Relaxed structures: RbNaSe

Films of RbNaSe with (100) faces were cut to different thicknesses. Each has the bulk's composition, and bare surfaces. Indices refer to the conventional cell of the ordered crystal (P4/nmm). The in-plane lattice was held at the bulk's, and all atoms relaxed.

RbNaSe (P4/nmm), relaxed in HSE06 (VASP):
{"group": "P4/nmm", "origin": 2, "cell": {"a": 4.878, "c": 7.885}, "sites": [["Na", "2a", 0.25, 0.75, 0], ["Rb", "2c", 0.25, 0.25, 0.6516], ["Se", "2c", 0.25, 0.25, 0.2086]]}

RbNaSe (P4/nmm), relaxed in PBEsol (Quantum ESPRESSO):
{"group": "P4/nmm", "origin": 2, "cell": {"a": 4.819, "c": 7.847}, "sites": [["Na", "2a", 0.25, 0.75, 0], ["Rb", "2c", 0.25, 0.25, 0.6502], ["Se", "2c", 0.25, 0.25, 0.212]]}

The (100) surface of RbNaSe (P4/nmm), 4.8 Å film, relaxed in HSE06 (VASP):
6
Lattice="4.8779 0 0 0 7.8839 0 0 0 15.4095" pbc="T T F"
Rb 0 4.827 6.148
Na 2.439 0.618 6.71
Se 0 1.836 7.33
Se 2.439 6.048 8.08
Na 0 7.266 8.699
Rb 2.439 3.057 9.262

The (100) surface of RbNaSe (P4/nmm), 4.8 Å film, relaxed in PBEsol (Quantum ESPRESSO):
6
Lattice="4.8191 0 0 0 7.8474 0 0 0 15.4095" pbc="T T F"
Rb 0 4.751 6.11
Na 2.41 0.649 6.727
Se 0 1.862 7.446
Se 2.41 5.985 7.963
Na 0 7.198 8.683
Rb 2.41 3.096 9.299

The (100) surface of RbNaSe (P4/nmm), 4.8 Å film, relaxed in r2SCAN (VASP):
6
Lattice="4.8706 0 0 0 7.8273 0 0 0 15.4095" pbc="T T F"
Rb 0 4.826 6.141
Na 2.435 0.604 6.709
Se 0 1.818 7.286
Se 2.435 6.01 8.123
Na 0 7.223 8.7
Rb 2.435 3.001 9.269

The (100) surface of RbNaSe (P4/nmm), 7.2 Å film, relaxed in HSE06 (VASP):
9
Lattice="4.8779 0 0 0 7.8839 0 0 0 17.819" pbc="T T F"
Na 2.439 0.374 6.379
Se 0 1.601 6.569
Rb 0 4.939 6.631
Rb 2.439 2.646 8.909
Se 2.439 6.134 8.909
Na 0 7.838 8.909
Rb 0 4.939 11.188
Se 0 1.601 11.25
Na 2.439 0.374 11.44

The (100) surface of RbNaSe (P4/nmm), 7.2 Å film, relaxed in PBEsol (Quantum ESPRESSO):
9
Lattice="4.8191 0 0 0 7.8474 0 0 0 17.819" pbc="T T F"
Na 2.41 0.376 6.321
Se 0 1.622 6.594
Rb 0 4.91 6.682
Rb 2.41 2.614 8.909
Se 2.41 6.079 8.909
Na 0 7.798 8.909
Rb 0 4.91 11.137
Se 0 1.622 11.225
Na 2.41 0.376 11.498

The (100) surface of RbNaSe (P4/nmm), 7.2 Å film, relaxed in r2SCAN (VASP):
9
Lattice="4.8706 0 0 0 7.8273 0 0 0 17.819" pbc="T T F"
Na 2.435 0.358 6.393
Se 0 1.58 6.571
Rb 0 4.919 6.609
Rb 2.435 2.633 8.909
Se 2.435 6.111 8.909
Na 0 7.772 8.909
Se 0 1.58 11.248
Rb 0 4.919 11.21
Na 2.435 0.358 11.426

The (100) surface of RbNaSe (P4/nmm), 9.6 Å film, relaxed in HSE06 (VASP):
12
Lattice="4.8779 0 0 0 7.8839 0 0 0 20.2285" pbc="T T F"
Na 2.439 0.628 6.485
Rb 0 5.179 6.508
Se 0 1.911 6.76
Se 2.439 6.351 8.656
Na 0 0.089 8.926
Rb 2.439 2.848 9.071
Rb 0 5.036 11.157
Na 2.439 7.795 11.303
Se 0 1.533 11.572
Se 2.439 5.973 13.468
Rb 2.439 2.705 13.72
Na 0 7.255 13.744

The (100) surface of RbNaSe (P4/nmm), 9.6 Å film, relaxed in PBEsol (Quantum ESPRESSO):
12
Lattice="4.8191 0 0 0 7.8474 0 0 0 20.2285" pbc="T T F"
Na 2.41 0.628 6.499
Rb 0 5.16 6.546
Se 0 1.941 6.816
Se 2.41 6.303 8.659
Na 0 0.091 8.939
Rb 2.41 2.848 9.098
Rb 0 5 11.131
Na 2.41 7.757 11.29
Se 0 1.544 11.569
Se 2.41 5.906 13.413
Rb 2.41 2.687 13.683
Na 0 7.219 13.729

The (100) surface of RbNaSe (P4/nmm), 9.6 Å film, relaxed in r2SCAN (VASP):
12
Lattice="4.8706 0 0 0 7.8273 0 0 0 20.2285" pbc="T T F"
Na 2.435 0.63 6.488
Rb 0 5.174 6.481
Se 0 1.902 6.768
Se 2.435 6.321 8.661
Na 0 0.089 8.937
Rb 2.435 2.836 9.09
Rb 0 4.992 11.139
Na 2.435 7.738 11.291
Se 0 1.506 11.568
Se 2.435 5.925 13.461
Rb 2.435 2.654 13.747
Na 0 7.198 13.74

The (100) surface of RbNaSe (P4/nmm), 12.0 Å film, relaxed in HSE06 (VASP):
15
Lattice="4.8779 0 0 0 7.8839 0 0 0 22.638" pbc="T T F"
Na 2.439 0.437 6.37
Se 0 1.683 6.599
Rb 0 4.984 6.551
Se 2.439 6.175 8.761
Na 0 7.839 8.842
Rb 2.439 2.685 8.968
Se 0 1.52 11.319
Rb 0 5.075 11.319
Na 2.439 7.781 11.319
Rb 2.439 2.685 13.67
Na 0 7.839 13.796
Se 2.439 6.175 13.877
Se 0 1.683 16.039
Rb 0 4.984 16.087
Na 2.439 0.437 16.268

The (100) surface of RbNaSe (P4/nmm), 12.0 Å film, relaxed in PBEsol (Quantum ESPRESSO):
15
Lattice="4.8191 0 0 0 7.8474 0 0 0 22.638" pbc="T T F"
Na 2.41 0.43 6.395
Rb 0 4.956 6.625
Se 0 1.706 6.665
Se 2.41 6.123 8.791
Na 0 7.8 8.871
Rb 2.41 2.676 9
Se 0 1.538 11.319
Rb 0 5.033 11.319
Na 2.41 7.742 11.319
Rb 2.41 2.676 13.638
Se 2.41 6.123 13.847
Na 0 7.8 13.767
Se 0 1.706 15.973
Rb 0 4.956 16.013
Na 2.41 0.43 16.243

The (100) surface of RbNaSe (P4/nmm), 12.0 Å film, relaxed in r2SCAN (VASP):
15
Lattice="4.8706 0 0 0 7.8273 0 0 0 22.638" pbc="T T F"
Na 2.435 0.427 6.379
Rb 0 4.968 6.538
Se 0 1.664 6.608
Se 2.435 6.144 8.769
Na 0 7.775 8.854
Rb 2.435 2.666 8.972
Se 0 1.498 11.319
Rb 0 5.033 11.319
Na 2.435 7.718 11.319
Rb 2.435 2.666 13.666
Na 0 7.775 13.784
Se 2.435 6.144 13.869
Se 0 1.664 16.03
Rb 0 4.968 16.1
Na 2.435 0.427 16.259
